Relaxed structures from a DFT study of interstitial H in amorphous In-Ga-Zn oxide (In:Ga:Zn = 1:2:1)

They can include metastable forms and reference structures, such as a clean host or a free molecule. Learned potentials proposed many of the starting structures, and made any amorphous part.

A periodic cell (Ga36HIn18O99Zn18, charge +1), relaxed in HSE06:
172
Lattice="12.8631 0 0 0 12.8631 0 0 0 12.8631" pbc="T T T"
O 5.288 12.338 0.171
In 4.127 1.173 0.256
Ga 1.955 5.98 0.311
O 3.579 5.071 0.401
O 9.812 5.099 0.388
In 3.105 9.641 0.383
O 12.488 9.768 0.366
O 7.116 9.852 0.412
O 2.2 2.259 0.645
O 6.757 5.002 0.554
O 11.933 7.153 0.572
O 2.026 7.809 0.576
Zn 0.116 1.79 0.672
O 8.247 7.37 0.707
O 11.991 3.779 0.815
Ga 10.213 2.917 0.887
Ga 6.696 3.212 1.211
Ga 0.371 8.373 1.236
O 4.858 2.791 1.314
In 6.251 8.237 1.28
O 0.18 12.545 1.452
O 11.255 1.543 1.618
O 8.459 2.681 1.598
Ga 3.039 3.664 1.576
In 10.189 6.875 1.739
O 1.52 4.964 1.831
Ga 5.014 11.564 1.803
O 9.766 11.883 1.778
O 4.706 9.726 1.924
O 2.008 10.307 2.037
O 3.472 12.762 1.978
Ga 1.724 12.059 2.336
Ga 12.675 4.487 2.378
Ga 11.366 12.707 2.424
O 10.28 8.704 2.792
O 6.056 7.225 3.027
O 0.321 8.345 3.035
O 6.196 12.191 2.978
O 11.546 5.748 3.118
In 8.197 11.698 3.191
O 6.621 3.717 3.3
Zn 7.071 5.621 3.35
O 8.894 6.333 3.305
O 3.218 3.276 3.439
Zn 3.073 1.29 3.468
Zn 8.374 2.441 3.536
O 0.112 3.29 3.746
Zn 2.007 9.194 3.655
Ga 11.716 9.351 3.694
O 1.504 0.281 3.768
Zn 8.706 8.327 3.807
O 7.271 9.704 3.822
O 11.882 11.18 3.807
O 11.141 0.656 4.101
O 9.996 3.403 4.082
O 3.397 7.989 4.139
In 5.239 8.926 4.094
O 8.164 0.702 4.247
Ga 11.509 2.413 4.446
Ga 9.932 5.22 4.425
In 5.05 3.32 4.592
Zn 12.673 6.627 4.612
Zn 1.752 3.949 4.659
Zn 5.343 12.292 4.714
O 4.419 1.177 4.903
O 9.317 11.019 4.892
O 4.307 10.65 5.021
O 1.534 5.829 5.086
Zn 0.604 12.168 5.069
O 1.499 10.344 5.155
Ga 3.133 6.68 5.349
O 12.05 8.404 5.285
Ga 10.684 12.141 5.287
O 8.245 5.175 5.441
O 4.464 5.357 5.423
O 11.127 5.691 5.749
O 8.959 8.268 5.823
In 7.77 10.048 5.92
O 6.207 8.313 6.037
Ga 7.987 0.623 6.091
O 6.706 11.95 6.079
O 2.105 2.677 6.184
O 11.866 2.309 6.262
Ga 2.932 10.848 6.265
O 7.246 2.358 6.355
Ga 3.405 1.366 6.503
In 7.636 6.789 6.54
Zn 0.245 9.671 6.494
O 12.139 12.169 6.501
O 9.752 0.356 6.646
Zn 10.697 7.95 6.626
O 2.332 12.639 6.57
O 4.739 3.052 6.706
Zn 8.24 3.893 6.886
O 3.415 7.654 7.01
Ga 0.594 2.708 7.179
Ga 4.775 4.855 7.181
Ga 11.449 0.879 7.434
Ga 11.19 4.99 7.455
O 6.512 5.263 7.659
In 5.154 8.707 7.73
O 11.71 9.326 7.719
O 4.441 10.7 7.73
Ga 6.031 1.975 7.765
O 1.68 10.345 7.764
O 4.55 0.742 7.914
O 12.843 4.27 7.867
O 7.276 0.478 8.032
O 7.185 10.162 7.978
Ga 6.176 11.826 8.006
O 9.733 4.031 8.061
O 0.445 1.183 8.191
O 10.981 6.698 8.208
Ga 1.224 12.325 8.179
O 8.277 7.076 8.473
H 3.866 10.992 8.476
O 3.689 5.347 8.557
Ga 2.788 6.97 8.621
O 1.063 6.606 8.896
Zn 8.981 0.366 8.971
Zn 12.456 7.784 8.962
O 10.728 1.318 9.121
Ga 11.357 10.454 9.14
O 9.683 11.422 9.052
O 5.671 2.883 9.301
Ga 8.5 10.036 9.323
O 5.577 7.673 9.437
O 12.674 11.778 9.37
O 2.666 12.037 9.397
In 6.887 6.032 9.646
Ga 9.723 7.174 9.61
Ga 4.136 0.206 9.743
O 9.986 9.021 9.71
In 0.709 4.751 9.801
O 5.642 12.014 9.837
Zn 3.994 3.843 9.865
O 3.085 8.357 9.878
In 9.931 3.186 10.021
O 2.178 3.351 9.999
In 1.789 10.091 9.955
O 8.195 1.871 10.135
O 12.675 9.289 10.225
Zn 11.835 0.462 10.454
O 11.7 4.1 10.517
Ga 6.811 3.18 10.699
O 8.134 4.532 10.745
O 7.397 9.709 10.702
O 5.464 4.814 10.887
O 11.031 6.872 10.893
Ga 4.693 8.309 10.899
O 3.754 1.344 11.098
O 8.232 7.074 11.088
Zn 1.863 1.949 11.217
O 0.38 0.914 11.742
In 6.33 11.175 11.716
O 0.917 5.571 11.765
In 11.43 8.685 11.814
O 4.551 9.874 11.755
O 11.123 11.982 11.786
Ga 8.337 1.304 11.949
O 1.954 10.775 11.905
O 9.901 2.266 12.051
Ga 8.19 8.74 12.148
O 8.215 12.366 12.123
In 11.711 5.33 12.192
O 6.771 2.279 12.339
Ga 8.28 5.722 12.444
O 5.205 7.325 12.433
In 0.184 11.636 12.431
O 9.742 9.64 12.477
Ga 5.186 5.489 12.562
Ga 9.695 11.456 12.808

A periodic cell (Ga36HIn18O99Zn18, charge -1), relaxed in r2SCAN:
172
Lattice="12.8631 0 0 0 12.8631 0 0 0 12.8631" pbc="T T T"
In 3.939 1.252 0.147
O 5.215 12.44 0.089
Ga 1.996 5.989 0.331
O 9.819 5.146 0.385
In 3.109 9.663 0.393
O 12.506 9.803 0.37
O 7.165 9.951 0.411
Zn 0.216 1.831 0.61
O 11.951 7.185 0.568
O 2.032 7.83 0.563
O 6.784 5.031 0.667
O 3.676 5.227 0.656
O 8.222 7.404 0.694
O 11.98 3.787 0.823
O 2.166 2.261 0.918
Ga 10.243 2.864 0.884
Ga 6.677 3.17 1.213
In 6.234 8.336 1.238
O 4.826 2.788 1.283
Ga 0.395 8.41 1.253
O 0.22 12.535 1.431
O 11.321 1.501 1.535
O 8.479 2.656 1.583
Ga 3.061 3.727 1.671
In 10.198 6.88 1.734
Ga 5.005 11.664 1.74
O 9.788 11.899 1.794
O 1.5 5.004 1.852
O 4.715 9.805 1.894
O 3.446 12.776 1.948
O 1.99 10.274 2.074
Ga 12.671 4.485 2.392
Ga 1.734 12.043 2.352
Ga 11.422 12.719 2.422
O 10.264 8.707 2.799
O 6.215 12.264 2.908
Zn 7.029 5.626 2.977
O 6.039 7.266 2.957
O 11.539 5.766 3.115
O 0.326 8.345 3.056
In 8.202 11.71 3.188
O 6.638 3.714 3.262
O 8.849 6.305 3.275
Zn 3.04 1.358 3.404
Zn 8.411 2.458 3.53
O 3.24 3.342 3.52
Zn 2.009 9.209 3.727
Ga 11.706 9.357 3.705
O 1.517 0.283 3.776
O 0.131 3.299 3.759
Zn 8.66 8.295 3.773
O 7.279 9.72 3.78
O 11.919 11.186 3.8
O 10.041 3.401 4.046
O 11.175 0.687 4.101
In 5.221 8.962 4.072
O 8.175 0.728 4.239
O 3.393 7.97 4.155
Ga 9.913 5.213 4.427
Ga 11.556 2.438 4.54
In 5.095 3.341 4.63
Zn 12.683 6.629 4.612
Zn 5.328 12.317 4.642
Zn 1.719 3.931 4.755
O 4.405 1.188 4.863
O 4.249 10.711 4.871
O 9.356 11.018 4.884
O 1.533 5.832 5.117
Zn 0.706 12.188 5.141
O 12.05 8.409 5.292
O 1.555 10.317 5.268
Ga 10.731 12.146 5.274
Ga 3.144 6.671 5.394
O 8.319 5.127 5.5
O 4.49 5.362 5.499
O 11.142 5.706 5.73
O 8.96 8.243 5.781
In 7.784 10.041 5.9
O 6.198 8.301 5.985
O 6.711 11.944 5.99
Ga 7.969 0.612 6.085
O 2.056 2.622 6.193
O 11.913 2.406 6.34
O 7.228 2.355 6.375
Ga 3.045 10.869 6.357
Ga 3.392 1.358 6.474
In 7.605 6.762 6.494
Zn 0.251 9.66 6.529
O 12.171 12.179 6.512
O 9.758 0.372 6.616
Zn 10.688 7.929 6.615
O 2.307 12.635 6.579
O 4.721 3.024 6.731
Zn 8.233 3.87 6.944
O 3.394 7.637 7.049
Ga 4.77 4.812 7.265
Ga 11.41 0.97 7.417
Ga 11.207 4.978 7.433
Ga 0.786 2.755 7.514
O 4.464 10.688 7.624
O 6.537 5.224 7.675
In 5.144 8.762 7.701
O 11.695 9.308 7.718
Ga 6.01 1.954 7.804
O 4.549 0.685 7.866
O 12.842 4.35 7.906
O 7.171 10.15 7.944
O 1.647 10.397 7.858
Ga 6.035 11.78 7.919
O 7.222 0.419 8.01
O 9.738 4.055 8.085
Ga 1.07 12.271 8.131
O 0.306 1.114 8.238
O 10.982 6.704 8.193
O 8.272 7.132 8.438
O 3.692 5.297 8.639
Ga 2.829 6.945 8.685
Zn 8.91 0.362 8.969
O 1.108 6.568 8.993
Zn 12.478 7.712 9.016
O 9.628 11.426 9.037
O 10.639 1.333 9.122
Ga 11.306 10.419 9.143
O 1.915 2.968 9.188
O 5.6 2.91 9.315
Ga 8.454 10.032 9.298
O 5.559 7.683 9.404
O 12.56 11.754 9.421
O 2.351 12.397 9.546
In 6.902 6.074 9.64
Ga 9.727 7.18 9.586
Ga 4.087 0.138 9.672
O 9.964 9.036 9.728
O 5.596 11.988 9.816
In 0.839 4.661 9.868
O 3.077 8.359 9.933
In 9.943 3.213 10.037
Zn 3.821 3.696 9.986
In 1.816 10.126 9.957
O 8.138 1.895 10.108
O 12.703 9.253 10.228
Zn 1.695 1.432 10.387
Zn 11.698 0.45 10.467
O 11.775 4.039 10.559
Ga 6.788 3.248 10.689
O 7.361 9.704 10.696
O 8.223 4.535 10.762
O 5.644 4.884 10.938
O 11.063 6.872 10.858
Ga 4.713 8.337 10.883
O 3.674 1.411 10.954
O 8.27 7.098 11.072
H 2.995 4.199 11.248
O 0.37 0.919 11.663
In 6.313 11.229 11.696
O 0.936 5.565 11.797
In 11.452 8.688 11.82
O 4.574 9.892 11.77
O 11.081 12.004 11.817
Ga 8.311 1.33 11.919
O 1.988 10.821 11.903
O 9.904 2.248 12.032
Ga 8.197 8.768 12.134
O 8.197 12.389 12.116
In 11.724 5.335 12.187
O 6.77 2.325 12.329
Ga 8.283 5.731 12.428
O 5.239 7.351 12.412
In 0.179 11.671 12.389
O 9.755 9.649 12.488
Ga 5.203 5.505 12.591
Ga 9.664 11.466 12.836

A periodic cell (Ga36HIn18O99Zn18, charge -1), relaxed in HSE06:
172
Lattice="12.8631 0 0 0 12.8631 0 0 0 12.8631" pbc="T T T"
In 3.964 1.25 0.146
O 5.228 12.437 0.085
Ga 1.985 5.972 0.331
O 9.81 5.219 0.366
In 3.095 9.649 0.384
O 12.508 9.788 0.365
O 7.136 9.943 0.396
Zn 0.233 1.789 0.613
O 11.935 7.188 0.568
O 2.02 7.814 0.556
O 6.768 5.035 0.654
O 3.669 5.226 0.671
O 8.184 7.417 0.686
O 11.922 3.788 0.838
O 2.183 2.244 0.908
Ga 10.246 2.803 0.887
Ga 6.684 3.182 1.2
In 6.204 8.331 1.211
Ga 0.385 8.394 1.246
O 4.837 2.782 1.275
O 0.229 12.51 1.432
O 11.339 1.465 1.526
O 8.484 2.683 1.594
Ga 3.054 3.716 1.66
In 10.184 6.879 1.737
Ga 5.018 11.652 1.728
O 1.479 4.977 1.836
O 9.774 11.9 1.795
O 4.709 9.802 1.877
O 3.461 12.767 1.936
O 2.007 10.275 2.063
Ga 1.752 12.038 2.343
Ga 12.648 4.478 2.39
Ga 11.426 12.692 2.429
O 10.269 8.693 2.802
O 6.031 7.289 2.941
O 6.225 12.245 2.9
Zn 7.021 5.644 2.96
O 0.33 8.36 3.045
O 11.532 5.766 3.116
In 8.206 11.73 3.202
O 6.618 3.73 3.27
O 8.845 6.307 3.278
Zn 3.061 1.34 3.394
Zn 8.396 2.478 3.542
O 3.232 3.333 3.508
Zn 2.016 9.214 3.721
Ga 11.711 9.353 3.696
O 1.531 0.272 3.764
O 0.111 3.301 3.761
Zn 8.664 8.304 3.781
O 7.28 9.729 3.802
O 11.899 11.182 3.789
O 11.172 0.687 4.097
O 10.031 3.405 4.078
In 5.231 8.965 4.069
O 8.162 0.741 4.247
O 3.405 7.984 4.177
Ga 9.909 5.221 4.434
Ga 11.545 2.436 4.551
In 5.066 3.361 4.616
Zn 12.674 6.623 4.62
Zn 5.346 12.321 4.639
Zn 1.707 3.919 4.753
O 4.408 1.196 4.862
O 4.264 10.711 4.865
O 9.343 11.043 4.89
O 1.534 5.83 5.104
Zn 0.726 12.2 5.149
O 12.058 8.416 5.284
O 1.567 10.327 5.267
Ga 10.73 12.155 5.274
Ga 3.139 6.668 5.389
O 8.327 5.159 5.519
O 4.473 5.354 5.498
O 11.142 5.705 5.733
O 8.96 8.263 5.791
In 7.783 10.051 5.899
O 6.196 8.297 5.994
O 6.72 11.952 5.997
Ga 7.975 0.613 6.092
O 2.077 2.642 6.224
O 11.928 2.39 6.339
Ga 3.059 10.88 6.343
O 7.265 2.345 6.427
Ga 3.406 1.366 6.475
In 7.615 6.785 6.507
Zn 0.263 9.666 6.527
O 12.171 12.184 6.497
O 9.761 0.373 6.627
Zn 10.698 7.948 6.618
O 2.323 12.639 6.58
O 4.757 3.03 6.711
Zn 8.234 3.895 6.95
O 3.381 7.616 7.055
Ga 4.782 4.81 7.26
Ga 11.427 0.964 7.419
Ga 11.199 4.987 7.437
Ga 0.792 2.758 7.53
O 4.482 10.677 7.603
O 6.531 5.257 7.676
In 5.117 8.746 7.685
O 11.714 9.305 7.72
Ga 6.022 1.948 7.819
O 4.541 0.709 7.879
O 12.825 4.339 7.914
O 7.199 10.156 7.936
O 1.661 10.403 7.859
Ga 6.054 11.758 7.927
O 7.214 0.401 8.028
O 9.747 4.053 8.09
Ga 1.092 12.271 8.139
O 0.326 1.109 8.228
O 10.974 6.708 8.192
O 8.277 7.125 8.444
O 3.697 5.292 8.63
Ga 2.815 6.924 8.687
Zn 8.93 0.368 8.937
O 1.1 6.552 9.016
O 9.648 11.429 9.043
O 10.657 1.336 9.123
Zn 12.463 7.694 9.055
Ga 11.315 10.414 9.133
O 1.887 2.987 9.235
O 5.612 2.924 9.315
Ga 8.466 10.047 9.299
O 5.559 7.712 9.398
O 12.566 11.749 9.401
O 2.359 12.387 9.55
In 6.898 6.101 9.636
Ga 9.727 7.19 9.591
Ga 4.091 0.126 9.668
O 9.967 9.041 9.717
O 5.585 11.963 9.811
In 0.787 4.658 9.877
O 3.062 8.348 9.922
In 1.8 10.112 9.95
In 9.936 3.211 10.034
Zn 3.812 3.706 9.973
O 8.145 1.909 10.094
O 12.692 9.262 10.235
Zn 1.715 1.418 10.411
Zn 11.703 0.424 10.464
O 11.737 4.059 10.573
Ga 6.799 3.275 10.681
O 7.378 9.725 10.695
O 8.232 4.55 10.756
O 11.086 6.893 10.845
O 5.674 4.917 10.931
Ga 4.69 8.333 10.875
O 3.683 1.377 10.966
O 8.274 7.114 11.066
H 3.086 4.184 11.315
O 0.374 0.892 11.665
In 6.302 11.218 11.69
O 0.919 5.522 11.811
In 11.44 8.698 11.824
O 4.559 9.88 11.772
O 11.09 11.989 11.827
Ga 8.296 1.325 11.892
O 1.967 10.786 11.891
O 9.886 2.237 12.034
Ga 8.189 8.778 12.136
O 8.194 12.39 12.111
In 11.701 5.344 12.198
O 6.782 2.343 12.317
Ga 8.266 5.751 12.417
O 5.202 7.344 12.404
In 0.179 11.653 12.397
O 9.748 9.653 12.49
Ga 5.182 5.498 12.579
Ga 9.659 11.472 12.833

A periodic cell (Ga36HIn18O99Zn18, charge -1), relaxed in r2SCAN:
172
Lattice="12.8631 0 0 0 12.8631 0 0 0 12.8631" pbc="T T T"
O 12.817 9.823 0.05
In 3.725 0.954 0.202
O 2.29 12.003 0.156
O 5.279 12.374 0.161
O 9.832 5.094 0.389
Ga 1.998 6.039 0.386
In 3.059 9.893 0.387
O 7.183 9.899 0.431
O 3.604 5.093 0.476
O 11.922 7.326 0.524
Zn 0.135 2 0.556
O 2.088 7.873 0.575
O 6.756 4.985 0.654
O 8.248 7.363 0.709
O 12.044 3.876 0.771
O 2.077 2.209 0.898
Ga 10.184 3.056 0.87
O 4.752 2.681 1.185
Ga 6.587 3.089 1.193
In 6.175 8.322 1.226
Ga 0.46 8.533 1.244
O 8.425 2.651 1.543
O 12.843 12.411 1.544
O 11.275 1.728 1.627
Ga 3.072 3.619 1.601
In 10.24 6.906 1.763
Ga 5.099 11.639 1.826
O 9.788 11.911 1.792
O 1.55 4.998 1.888
O 4.707 9.795 1.908
O 1.903 10.223 2.107
Ga 1.771 12.088 2.115
O 3.637 12.762 2.22
Ga 11.291 0.045 2.357
Ga 12.708 4.485 2.393
Zn 7.022 5.578 2.921
O 6.028 7.216 2.927
O 10.269 8.679 2.902
O 0.299 8.308 3.032
O 6.322 12.236 2.972
O 11.548 5.743 3.101
O 6.596 3.667 3.225
O 8.849 6.242 3.25
In 8.268 11.679 3.248
Zn 3.045 1.274 3.514
Zn 8.357 2.415 3.486
O 3.265 3.271 3.473
O 1.466 0.255 3.636
O 0.117 3.265 3.747
Zn 2.009 9.161 3.722
Zn 8.612 8.224 3.778
O 7.267 9.656 3.795
Ga 11.733 9.175 3.871
O 10.018 3.338 3.957
O 11.188 0.541 4.135
O 3.4 7.911 4.124
In 5.215 8.923 4.075
O 8.236 0.717 4.271
O 11.971 10.928 4.277
Ga 11.515 2.344 4.425
Ga 9.888 5.132 4.408
In 5.09 3.29 4.621
Zn 1.777 3.88 4.64
Zn 12.677 6.433 4.73
Zn 5.351 12.297 4.658
O 4.441 1.166 4.926
O 4.308 10.676 4.903
O 9.306 11.009 4.951
Zn 0.722 12.066 4.97
O 1.572 5.733 5.132
O 1.619 10.25 5.272
Ga 3.164 6.616 5.362
O 12.157 8.186 5.43
Ga 10.82 11.95 5.427
O 8.312 5.068 5.495
O 4.512 5.302 5.473
O 11.168 5.48 5.691
O 8.936 8.185 5.779
In 7.753 9.988 5.914
O 6.181 8.248 6.012
O 6.718 11.916 6.025
Ga 8.033 0.539 6.103
O 2.097 2.653 6.186
O 11.829 2.383 6.263
Ga 3.056 10.857 6.34
O 7.292 2.292 6.399
Ga 3.407 1.338 6.515
In 7.595 6.709 6.49
Zn 0.185 9.698 6.489
O 12.367 12.398 6.56
O 2.337 12.632 6.558
O 9.81 0.249 6.685
O 4.748 2.977 6.743
Zn 10.644 8.128 6.685
Zn 8.227 3.845 6.972
O 3.415 7.552 7.018
Ga 0.591 2.76 7.187
Ga 4.787 4.769 7.239
O 11.27 9.915 7.239
Ga 11.17 5.002 7.445
Ga 11.417 0.973 7.45
O 6.54 5.172 7.676
In 5.123 8.713 7.732
O 4.429 10.641 7.656
Ga 6.047 1.88 7.781
O 1.557 10.411 7.79
O 4.552 0.651 7.904
O 12.803 4.289 7.914
Ga 6.021 11.739 7.936
O 7.229 0.366 8.042
O 7.151 10.109 7.966
Ga 1.006 12.352 8.043
O 9.708 4.112 8.146
O 11.005 6.782 8.123
O 0.429 1.311 8.308
O 8.271 7.008 8.44
O 3.75 5.247 8.648
Ga 2.848 6.859 8.64
Zn 8.895 0.387 9.02
O 1.138 6.456 8.967
Ga 11.235 10.507 8.971
O 10.644 1.388 9.113
Zn 12.479 7.472 9.211
O 9.563 11.482 9.231
O 5.696 2.854 9.279
Ga 8.419 10.055 9.328
O 12.479 11.854 9.324
O 5.604 7.65 9.447
O 2.3 12.375 9.547
Ga 9.706 7.195 9.565
O 9.944 9.038 9.582
Ga 4.066 0.076 9.697
In 6.879 6.004 9.655
O 2.158 3.152 9.756
O 3.115 8.306 9.806
In 1.775 10.062 9.793
O 5.577 11.917 9.833
Zn 3.977 3.619 9.924
In 0.758 4.602 9.871
O 12.583 9.265 9.888
In 9.924 3.224 10.069
O 8.179 1.885 10.158
Zn 1.721 1.407 10.435
Zn 11.641 0.441 10.465
O 11.691 4.165 10.573
Ga 6.776 3.157 10.719
O 7.368 9.665 10.739
O 8.102 4.538 10.813
O 11.156 6.943 10.775
O 5.44 4.719 10.933
Ga 4.666 8.304 10.886
O 3.733 1.344 10.995
O 8.351 7.075 11.08
H 1.886 10.181 11.511
O 0.275 1.031 11.645
In 11.501 8.816 11.695
In 6.317 11.196 11.723
O 1.003 5.572 11.796
O 4.516 9.871 11.767
O 11.131 11.99 11.84
Ga 8.354 1.318 11.992
O 9.932 2.278 12.059
O 8.225 12.374 12.139
In 11.78 5.454 12.207
Ga 8.227 8.736 12.168
O 6.779 2.256 12.337
O 5.284 7.295 12.37
In 0.269 11.856 12.424
Ga 8.276 5.721 12.465
O 9.799 9.633 12.497
Ga 5.195 5.461 12.586
Ga 9.694 11.46 12.827

A periodic cell (Ga36HIn18O99Zn18, charge -1), relaxed in HSE06:
172
Lattice="12.8631 0 0 0 12.8631 0 0 0 12.8631" pbc="T T T"
O 12.835 9.804 0.035
In 3.74 0.944 0.204
O 2.287 11.988 0.163
O 5.287 12.361 0.157
O 9.827 5.101 0.383
Ga 1.991 6.029 0.379
In 3.055 9.889 0.4
O 7.158 9.876 0.413
Zn 0.136 2.009 0.536
O 3.595 5.082 0.459
O 11.903 7.324 0.53
O 6.745 4.992 0.64
O 2.081 7.863 0.573
O 8.251 7.361 0.707
O 12.029 3.881 0.77
O 2.089 2.197 0.886
Ga 10.173 3.056 0.858
O 4.761 2.679 1.178
Ga 6.589 3.102 1.181
In 6.155 8.314 1.209
Ga 0.45 8.51 1.232
O 11.27 1.727 1.602
O 8.42 2.684 1.554
Ga 3.073 3.608 1.585
O 12.839 12.392 1.555
In 10.231 6.897 1.772
Ga 5.109 11.632 1.822
O 9.776 11.92 1.791
O 1.543 4.983 1.872
O 4.713 9.794 1.903
O 1.924 10.227 2.109
Ga 1.778 12.083 2.109
O 3.651 12.76 2.203
Ga 11.286 0.055 2.341
Ga 12.701 4.484 2.387
Zn 7.02 5.592 2.925
O 6.025 7.233 2.913
O 10.279 8.665 2.905
O 0.305 8.326 3.019
O 6.332 12.216 2.968
O 11.548 5.74 3.101
O 6.576 3.684 3.237
O 8.852 6.242 3.261
In 8.275 11.705 3.261
Zn 3.06 1.261 3.502
Zn 8.348 2.435 3.493
O 3.26 3.266 3.458
O 1.484 0.239 3.63
O 0.105 3.267 3.743
Zn 2.018 9.16 3.719
Zn 8.627 8.235 3.792
O 7.271 9.658 3.821
Ga 11.74 9.171 3.866
O 10.012 3.343 3.983
O 11.185 0.546 4.119
O 3.418 7.922 4.147
In 5.23 8.927 4.077
O 8.22 0.733 4.276
O 11.968 10.917 4.294
Ga 11.509 2.347 4.429
Ga 9.886 5.136 4.424
In 5.063 3.304 4.608
Zn 1.773 3.873 4.632
Zn 12.674 6.425 4.74
Zn 5.369 12.3 4.659
O 4.442 1.173 4.921
O 4.324 10.676 4.9
O 9.3 11.032 4.954
Zn 0.725 12.059 4.965
O 1.579 5.732 5.117
O 1.632 10.251 5.275
Ga 3.164 6.615 5.363
O 12.161 8.184 5.42
Ga 10.823 11.965 5.416
O 8.32 5.096 5.519
O 4.499 5.295 5.471
O 11.167 5.478 5.704
O 8.935 8.2 5.795
In 7.759 9.998 5.915
O 6.182 8.24 6.024
O 6.731 11.925 6.032
Ga 8.039 0.542 6.108
O 2.106 2.658 6.196
O 11.838 2.372 6.258
Ga 3.068 10.865 6.33
Ga 3.415 1.339 6.51
O 7.328 2.283 6.453
In 7.605 6.729 6.509
Zn 0.189 9.707 6.48
O 12.362 12.394 6.551
O 2.348 12.632 6.554
O 9.814 0.255 6.686
O 4.778 2.981 6.723
Zn 10.657 8.121 6.686
Zn 8.23 3.865 6.985
O 3.407 7.536 7.029
Ga 0.591 2.754 7.18
Ga 4.798 4.766 7.231
O 11.289 9.893 7.252
Ga 11.429 0.967 7.451
Ga 11.176 5.002 7.458
O 4.447 10.625 7.636
O 6.533 5.2 7.684
In 5.107 8.697 7.719
Ga 6.053 1.872 7.793
O 1.568 10.415 7.793
O 4.547 0.669 7.907
O 12.803 4.273 7.923
Ga 6.036 11.718 7.943
O 7.177 10.114 7.958
Ga 1.021 12.353 8.042
O 7.217 0.347 8.063
O 11.001 6.776 8.136
O 9.724 4.104 8.153
O 0.426 1.304 8.288
O 8.271 6.998 8.453
O 3.745 5.239 8.63
Ga 2.832 6.841 8.645
Zn 8.909 0.389 8.995
O 1.129 6.432 8.983
Ga 11.242 10.498 8.969
O 10.657 1.382 9.116
Zn 12.471 7.453 9.239
O 9.582 11.483 9.23
O 5.697 2.859 9.281
Ga 8.43 10.069 9.329
O 12.49 11.838 9.312
O 5.586 7.669 9.446
O 2.301 12.399 9.53
Ga 9.701 7.204 9.573
O 9.941 9.041 9.581
Ga 4.066 0.071 9.688
In 6.868 6.026 9.659
O 2.155 3.159 9.819
O 3.082 8.284 9.819
In 1.746 10.048 9.785
O 5.558 11.892 9.829
Zn 3.977 3.635 9.914
In 0.745 4.586 9.884
O 12.574 9.253 9.902
O 8.185 1.9 10.143
In 9.932 3.216 10.063
Zn 11.659 0.412 10.457
Zn 1.745 1.39 10.46
O 11.678 4.177 10.578
Ga 6.786 3.177 10.709
O 7.384 9.688 10.739
O 8.097 4.559 10.804
O 11.138 6.953 10.793
O 5.444 4.741 10.921
Ga 4.632 8.298 10.885
O 3.745 1.312 11.009
O 8.333 7.087 11.082
H 1.882 10.263 11.48
O 0.281 1.008 11.649
In 11.49 8.821 11.705
In 6.301 11.181 11.716
O 0.979 5.573 11.802
O 4.491 9.857 11.776
O 11.138 11.981 11.853
Ga 8.343 1.318 11.963
O 9.91 2.287 12.053
O 8.221 12.379 12.134
In 11.766 5.458 12.21
Ga 8.224 8.739 12.167
O 6.791 2.277 12.324
O 5.258 7.293 12.368
In 0.266 11.845 12.445
Ga 8.273 5.729 12.461
O 9.793 9.642 12.494
Ga 5.186 5.461 12.577
Ga 9.687 11.469 12.824
